Relaxed structures from a DFT study of MeSH adsorbed on TiN(111), with a full layer of NH in the places of the next N

They can include metastable forms and reference structures, such as a clean host or a free molecule. Learned potentials proposed many of the starting structures, and made any amorphous part.

A slab (CH16N48O12STi48), relaxed in r2SCAN+rVV10 with the first 48 atoms held:
126
Lattice="10.3475 0 0 -5.1737 8.9612 0 0 0 31" pbc="T T F"
O 1.725 0 5
O 6.898 0 5
O -0.862 1.494 5
O 4.311 1.494 5
O 1.725 2.987 5
O 6.898 2.987 5
O -0.862 4.481 5
O 4.311 4.481 5
O -3.449 5.974 5
O 1.725 5.974 5
O -0.862 7.468 5
O 4.311 7.468 5
Ti 3.449 0 5.95
Ti 8.623 0 5.95
Ti 0.862 1.494 5.95
Ti 6.036 1.494 5.95
Ti -1.725 2.987 5.95
Ti 3.449 2.987 5.95
Ti 0.862 4.481 5.95
Ti 6.036 4.481 5.95
Ti -1.725 5.974 5.95
Ti 3.449 5.974 5.95
Ti -4.311 7.468 5.95
Ti 0.862 7.468 5.95
N 0 0 7.17
N 5.174 0 7.17
N 2.587 1.494 7.17
N 7.761 1.494 7.17
N 0 2.987 7.17
N 5.174 2.987 7.17
N -2.587 4.481 7.17
N 2.587 4.481 7.17
N 0 5.974 7.17
N 5.174 5.974 7.17
N -2.587 7.468 7.17
N 2.587 7.468 7.17
Ti 1.725 0 8.389
Ti 6.898 0 8.389
Ti -0.862 1.494 8.389
Ti 4.311 1.494 8.389
Ti 1.725 2.987 8.389
Ti 6.898 2.987 8.389
Ti -0.862 4.481 8.389
Ti 4.311 4.481 8.389
Ti -3.449 5.974 8.389
Ti 1.725 5.974 8.389
Ti -0.862 7.468 8.389
Ti 4.311 7.468 8.389
N 3.45 -0.001 9.611
N 8.623 0 9.61
N 0.863 1.494 9.61
N 6.036 1.493 9.61
N -1.724 2.988 9.611
N 3.449 2.987 9.61
N 0.862 4.481 9.611
N 6.037 4.481 9.611
N -1.724 5.975 9.613
N 3.449 5.975 9.61
N -4.31 7.468 9.611
N 0.861 7.468 9.611
Ti 0 0.002 10.832
Ti 5.173 0 10.838
Ti 2.586 1.497 10.834
Ti 7.761 1.494 10.831
Ti 0.001 2.987 10.833
Ti 5.174 2.988 10.831
Ti -2.587 4.481 10.839
Ti 2.589 4.481 10.832
Ti -0.001 5.977 10.842
Ti 5.173 5.975 10.833
Ti -2.584 7.469 10.842
Ti 2.591 7.469 10.833
N 1.725 0.002 12.05
N 6.9 0 12.049
N 4.31 1.495 12.049
N 6.899 2.988 12.048
N 1.726 5.975 12.049
N -0.862 1.493 12.05
N 1.726 2.986 12.05
N -0.864 4.482 12.055
N 4.311 4.481 12.05
N -3.447 5.974 12.054
N -0.863 7.467 12.063
N 4.31 7.468 12.05
Ti 3.456 0.003 13.291
Ti 8.622 0.004 13.285
Ti 0.868 1.489 13.285
Ti 6.044 1.508 13.27
Ti -1.718 2.99 13.283
Ti 3.452 2.988 13.285
Ti 0.866 4.476 13.275
Ti 6.035 4.488 13.283
Ti -1.721 5.979 13.311
Ti 3.443 5.978 13.286
Ti 0.863 7.476 13.287
Ti 6.03 7.469 13.273
N 5.178 0.007 14.355
N 2.588 1.492 14.36
N 7.76 1.495 14.354
N 0.002 2.985 14.354
N 5.176 2.988 14.354
N 2.584 4.481 14.355
N 7.758 4.477 14.355
N 0.006 5.969 14.356
N 5.172 5.975 14.354
N -2.594 7.469 14.358
N 2.585 7.468 14.36
N -5.172 8.959 14.355
H 5.251 0.122 15.36
H 2.587 1.477 15.375
H 7.757 1.483 15.369
H 0.012 2.958 15.368
H 5.167 2.978 15.369
H 7.728 4.432 15.367
H 2.582 4.466 15.37
H 0.123 5.916 15.362
H 5.145 5.971 15.368
H -2.711 7.525 15.365
H 2.569 7.46 15.374
H 5.163 8.949 15.37
H -0.87 7.481 16.243
H -1.208 4.994 17.096
H -2.765 5.856 17.21
C -1.764 5.763 17.63
S -0.886 7.352 17.585
H -1.844 5.482 18.678

A slab (CH16N48O12STi48), relaxed in r2SCAN+rVV10 with the first 48 atoms held:
126
Lattice="10.3475 0 0 -5.1737 8.9612 0 0 0 31" pbc="T T F"
O 1.725 0 5
O 6.898 0 5
O -0.862 1.494 5
O 4.311 1.494 5
O 1.725 2.987 5
O 6.898 2.987 5
O -0.862 4.481 5
O 4.311 4.481 5
O -3.449 5.974 5
O 1.725 5.974 5
O -0.862 7.468 5
O 4.311 7.468 5
Ti 3.449 0 5.95
Ti 8.623 0 5.95
Ti 0.862 1.494 5.95
Ti 6.036 1.494 5.95
Ti -1.725 2.987 5.95
Ti 3.449 2.987 5.95
Ti 0.862 4.481 5.95
Ti 6.036 4.481 5.95
Ti -1.725 5.974 5.95
Ti 3.449 5.974 5.95
Ti -4.311 7.468 5.95
Ti 0.862 7.468 5.95
N 0 0 7.17
N 5.174 0 7.17
N 2.587 1.494 7.17
N 7.761 1.494 7.17
N 0 2.987 7.17
N 5.174 2.987 7.17
N -2.587 4.481 7.17
N 2.587 4.481 7.17
N 0 5.974 7.17
N 5.174 5.974 7.17
N -2.587 7.468 7.17
N 2.587 7.468 7.17
Ti 1.725 0 8.389
Ti 6.898 0 8.389
Ti -0.862 1.494 8.389
Ti 4.311 1.494 8.389
Ti 1.725 2.987 8.389
Ti 6.898 2.987 8.389
Ti -0.862 4.481 8.389
Ti 4.311 4.481 8.389
Ti -3.449 5.974 8.389
Ti 1.725 5.974 8.389
Ti -0.862 7.468 8.389
Ti 4.311 7.468 8.389
N 3.449 -0.001 9.611
N 8.624 0 9.61
N 0.862 1.493 9.611
N 6.036 1.494 9.61
N -1.725 2.988 9.61
N 3.45 2.987 9.61
N 0.862 4.481 9.61
N 6.036 4.482 9.612
N -1.725 5.975 9.612
N 3.45 5.974 9.611
N -4.311 7.468 9.612
N 0.862 7.468 9.61
Ti 0.001 0.001 10.836
Ti 5.176 0 10.833
Ti 2.587 1.495 10.835
Ti 7.761 1.495 10.831
Ti 0 2.99 10.831
Ti 5.173 2.986 10.834
Ti -2.587 4.482 10.839
Ti 2.587 4.479 10.832
Ti 0.002 5.976 10.833
Ti 5.176 5.977 10.841
Ti -2.589 7.468 10.841
Ti 2.587 7.469 10.834
N 6.898 0 12.05
N -0.862 1.494 12.047
N 4.312 1.495 12.05
N 1.726 2.988 12.05
N 4.312 4.479 12.05
N 1.724 5.975 12.049
N -0.86 7.467 12.05
N 6.898 2.987 12.051
N -0.861 4.481 12.051
N -3.45 5.977 12.061
N 4.315 7.469 12.054
N -3.451 8.959 12.054
Ti 3.454 0.011 13.275
Ti 0.87 1.497 13.277
Ti 6.041 1.498 13.282
Ti -1.718 2.983 13.283
Ti 3.453 2.995 13.288
Ti 0.862 4.482 13.282
Ti 6.04 4.485 13.289
Ti -1.723 5.976 13.288
Ti 3.444 5.979 13.274
Ti -4.309 7.472 13.312
Ti 0.861 7.472 13.288
Ti 3.449 8.959 13.277
N -2.582 4.475 14.35
N -0.001 0.004 14.362
N 5.173 0.002 14.355
N 2.59 1.496 14.353
N 7.765 1.492 14.355
N 0.001 2.984 14.355
N 5.175 2.989 14.359
N 2.587 4.483 14.355
N -0.001 5.975 14.359
N 5.168 5.969 14.358
N -2.579 7.471 14.359
N 2.585 7.467 14.353
H 10.269 0.118 15.367
H 2.576 1.473 15.367
H 7.753 1.475 15.369
H 0.005 2.977 15.37
H 5.159 2.959 15.373
H 7.777 4.44 15.362
H 2.577 4.479 15.369
H 5.055 5.914 15.365
H 0.018 5.963 15.373
H -2.486 7.527 15.367
H 2.596 7.456 15.368
H -0.005 8.96 15.37
H 6.014 7.48 16.308
H 6.426 4.975 17.126
H -2.384 5.881 17.167
C 6.988 5.758 17.636
S 6.064 7.32 17.646
H 7.129 5.474 18.677

A slab (CH16N48O12STi48), relaxed in rev-vdW-DF2 with the first 48 atoms held:
126
Lattice="10.362 0 0 -5.181 8.9737 0 0 0 31.0434" pbc="T T F"
O 1.727 0 5.007
O 6.908 0 5.007
O -0.863 1.496 5.007
O 4.317 1.496 5.007
O 1.727 2.991 5.007
O 6.908 2.991 5.007
O -0.863 4.487 5.007
O 4.317 4.487 5.007
O -3.454 5.982 5.007
O 1.727 5.982 5.007
O -0.863 7.479 5.007
O 4.317 7.479 5.007
Ti 3.454 0 5.958
Ti 8.635 0 5.958
Ti 0.863 1.496 5.958
Ti 6.045 1.496 5.958
Ti -1.727 2.991 5.958
Ti 3.454 2.991 5.958
Ti 0.863 4.487 5.958
Ti 6.045 4.487 5.958
Ti -1.727 5.982 5.958
Ti 3.454 5.982 5.958
Ti -4.317 7.479 5.958
Ti 0.863 7.479 5.958
N 0 0 7.18
N 5.181 0 7.18
N 2.591 1.496 7.18
N 7.772 1.496 7.18
N 0 2.991 7.18
N 5.181 2.991 7.18
N -2.591 4.487 7.18
N 2.591 4.487 7.18
N 0 5.982 7.18
N 5.181 5.982 7.18
N -2.591 7.479 7.18
N 2.591 7.479 7.18
Ti 1.727 0 8.401
Ti 6.908 0 8.401
Ti -0.863 1.496 8.401
Ti 4.317 1.496 8.401
Ti 1.727 2.991 8.401
Ti 6.908 2.991 8.401
Ti -0.863 4.487 8.401
Ti 4.317 4.487 8.401
Ti -3.454 5.982 8.401
Ti 1.727 5.982 8.401
Ti -0.863 7.479 8.401
Ti 4.317 7.479 8.401
N 3.454 0 9.624
N 8.635 0.001 9.623
N 0.864 1.496 9.623
N 6.044 1.496 9.623
N -1.727 2.993 9.624
N 3.454 2.992 9.623
N 0.863 4.488 9.624
N 6.045 4.488 9.624
N -1.727 5.983 9.625
N 3.454 5.983 9.623
N -4.316 7.478 9.624
N 0.863 7.478 9.624
Ti 0 0.003 10.848
Ti 2.59 1.5 10.849
Ti 7.772 1.497 10.848
Ti 0.001 2.992 10.849
Ti 5.181 2.993 10.848
Ti 2.593 4.488 10.848
Ti 5.18 5.984 10.849
Ti 2.594 7.48 10.849
Ti 5.181 0.001 10.854
Ti -2.59 4.488 10.854
Ti 0 5.986 10.857
Ti -2.588 7.479 10.857
N 1.727 0.002 12.065
N 6.91 0 12.065
N -0.863 1.496 12.067
N 4.316 1.497 12.065
N 1.728 2.991 12.066
N 6.909 2.993 12.065
N -0.865 4.489 12.07
N 4.317 4.488 12.067
N -3.452 5.982 12.07
N 1.728 5.984 12.065
N -0.864 7.478 12.078
N 4.316 7.479 12.066
Ti 3.46 0.004 13.304
Ti 8.634 0.003 13.3
Ti 0.868 1.491 13.3
Ti 6.052 1.509 13.287
Ti -1.721 2.994 13.298
Ti 3.457 2.992 13.3
Ti 0.867 4.481 13.289
Ti 6.043 4.494 13.298
Ti -1.724 5.988 13.324
Ti 3.447 5.985 13.3
Ti 0.863 7.485 13.303
Ti 6.038 7.479 13.289
N 5.185 0.007 14.38
N 2.592 1.494 14.385
N 7.771 1.498 14.381
N 0.002 2.99 14.38
N 5.183 2.992 14.381
N 2.588 4.487 14.381
N 7.77 4.485 14.382
N 0.005 5.978 14.382
N 5.179 5.984 14.38
N -2.597 7.48 14.382
N 2.588 7.479 14.385
N -5.18 8.972 14.381
H 5.242 0.104 15.397
H 2.59 1.482 15.41
H 7.768 1.487 15.405
H 0.012 2.967 15.404
H 5.175 2.985 15.405
H 7.746 4.445 15.403
H 2.587 4.474 15.405
H 0.114 5.917 15.398
H 5.153 5.982 15.404
H -2.706 7.543 15.398
H 2.578 7.472 15.409
H 5.171 8.964 15.405
H -0.889 7.437 16.341
H -1.263 4.956 17.292
H -2.825 5.848 17.302
S -0.931 7.346 17.696
C -1.836 5.762 17.77
H -1.963 5.526 18.833

A slab (CH16N48O12STi48), relaxed in vdW-DF2 with the first 48 atoms held:
126
Lattice="10.6041 0 0 -5.3021 9.1834 0 0 0 31.7688" pbc="T T F"
O 1.768 0 5.124
O 7.069 0 5.124
O -0.883 1.531 5.124
O 4.418 1.531 5.124
O 1.768 3.061 5.124
O 7.069 3.061 5.124
O -0.883 4.592 5.124
O 4.418 4.592 5.124
O -3.535 6.122 5.124
O 1.768 6.122 5.124
O -0.883 7.653 5.124
O 4.418 7.653 5.124
Ti 3.534 0 6.098
Ti 8.837 0 6.098
Ti 0.883 1.531 6.098
Ti 6.186 1.531 6.098
Ti -1.768 3.061 6.098
Ti 3.534 3.061 6.098
Ti 0.883 4.592 6.098
Ti 6.186 4.592 6.098
Ti -1.768 6.122 6.098
Ti 3.534 6.122 6.098
Ti -4.418 7.653 6.098
Ti 0.883 7.653 6.098
N 0 0 7.348
N 5.302 0 7.348
N 2.651 1.531 7.348
N 7.953 1.531 7.348
N 0 3.061 7.348
N 5.302 3.061 7.348
N -2.651 4.592 7.348
N 2.651 4.592 7.348
N 0 6.122 7.348
N 5.302 6.122 7.348
N -2.651 7.653 7.348
N 2.651 7.653 7.348
Ti 1.768 0 8.597
Ti 7.069 0 8.597
Ti -0.883 1.531 8.597
Ti 4.418 1.531 8.597
Ti 1.768 3.061 8.597
Ti 7.069 3.061 8.597
Ti -0.883 4.592 8.597
Ti 4.418 4.592 8.597
Ti -3.535 6.122 8.597
Ti 1.768 6.122 8.597
Ti -0.883 7.653 8.597
Ti 4.418 7.653 8.597
N 3.535 0 9.848
N 8.837 0 9.847
N 0.884 1.531 9.847
N 6.186 1.531 9.847
N -1.767 3.062 9.847
N 3.535 3.062 9.847
N 0.883 4.593 9.848
N 6.186 4.593 9.847
N -1.767 6.123 9.849
N 3.535 6.123 9.847
N -4.418 7.653 9.848
N 0.883 7.653 9.848
Ti 0 0.003 11.101
Ti 5.302 0.001 11.105
Ti 2.65 1.534 11.102
Ti 7.954 1.531 11.1
Ti 0.001 3.062 11.101
Ti 5.302 3.062 11.1
Ti -2.651 4.592 11.106
Ti 2.653 4.593 11.101
Ti 0 6.125 11.108
Ti 5.302 6.124 11.101
Ti -2.649 7.654 11.108
Ti 2.654 7.654 11.102
N 1.767 0.002 12.344
N 7.071 0 12.345
N -0.884 1.53 12.345
N 4.417 1.532 12.345
N 1.768 3.061 12.345
N 7.069 3.061 12.344
N -0.885 4.593 12.348
N 4.418 4.592 12.345
N -3.534 6.122 12.348
N 1.769 6.123 12.344
N 4.417 7.653 12.345
N -0.884 7.652 12.353
Ti 3.54 0.003 13.616
Ti 8.836 0.003 13.615
Ti 0.888 1.527 13.616
Ti 6.192 1.542 13.606
Ti -1.762 3.064 13.613
Ti 3.537 3.062 13.615
Ti 0.886 4.588 13.607
Ti 6.185 4.598 13.613
Ti -1.765 6.127 13.633
Ti 3.529 6.125 13.616
Ti 0.884 7.659 13.616
Ti 6.181 7.654 13.607
N 5.305 0.005 14.694
N 2.652 1.529 14.697
N 7.953 1.532 14.694
N 0.001 3.06 14.694
N 5.303 3.062 14.694
N 2.649 4.592 14.694
N 7.952 4.59 14.694
N 0.004 6.119 14.695
N 5.3 6.123 14.694
N -2.656 7.655 14.695
N 2.649 7.653 14.697
N -5.301 9.182 14.694
H 5.338 0.063 15.71
H 2.65 1.522 15.717
H 7.95 1.524 15.714
H 0.009 3.045 15.713
H 5.298 3.055 15.714
H 2.646 4.585 15.714
H 7.933 4.557 15.711
H 0.074 6.085 15.711
H 5.284 6.122 15.713
H 2.644 7.648 15.717
H -2.722 7.698 15.71
H 5.298 9.176 15.714
H -0.895 7.639 16.923
H -1.346 5.086 17.66
H -2.89 5.986 17.664
C -1.935 5.849 18.167
S -1.002 7.449 18.256
H -2.11 5.544 19.197
